Orthorhombic Ta2V6Pd from first principles

This crystal was modelled from Ta8Pd (I4/mmm; itself a constructed crystal) by replacing 75% of the Ta by V in an ordered pattern.

Method
The DFT code relaxed the cell in r2SCAN, with the DFT code's soft PAW datasets, plane waves to 500 eV, Gaussian smearing of 0.1 eV. A copy was also relaxed with the hybrid HSE06 and PBEsol.

Computing times, on virtual CPUs of a shared AMD EPYC server
Method | k-points | One run
r2SCAN | 10×10×10 | 2.2 min on 1 CPU
PBEsol | 10×10×10 | 86 s on 1 CPU
HSE06 | 10×10×10 | 65 s on 16 CPUs
One run is the wall time to compute the 9-atom cell from scratch, at fixed geometry with those k-points, plus any analysis of its bands, orbitals and charges, which differs between methods.

HSE06 tends to make a metal's bands too wide and its moments too large, so a GGA is often nearer to measurement. The density of states is a broadened average over interpolated bands, and can be 20% or more from the value at the Fermi level itself.

Structure
The crystal is orthorhombic (Immm). Its primitive cell in JSON:
{"lattice_angstrom": [[0.0, 0.0, -3.1126], [4.5723, -4.5663, -1.5563], [-4.5723, -4.5663, 1.5563]], "species": ["Pd", "V", "V", "V", "V", "V", "V", "Ta", "Ta"], "fractional": [[0.0, 0.0, 0.0], [0.676, 0.9901, 0.342], [0.324, 0.0099, 0.658], [0.324, 0.342, 0.9901], [0.676, 0.658, 0.0099], [0.6782, 0.3218, 0.6782], [0.3218, 0.6782, 0.3218], [0.0, 0.6691, 0.6691], [0.0, 0.3309, 0.3309]]}

Properties
Property | r2SCAN | HSE06 | PBEsol
Formation energy (eV/atom) | −0.085 | −0.121 | −0.085
Volume per atom (Å³) | 14.44 | 14.31 | 14.14
Density of states within 0.4 eV of E_F (states/eV per atom) | 0.98 | 0.69 | 1.02

It has no band gap in r2SCAN, and the states at the Fermi level are mainly V d. It has none in HSE06 either.

Stability
At 0 K, the machine-learned potential PET-OMat-S finds no imaginary vibration in a supercell of 18 atoms. Its r2SCAN energy of mixing from Ta8Pd and V8Pd in the I4/mmm structure is +17 meV/atom.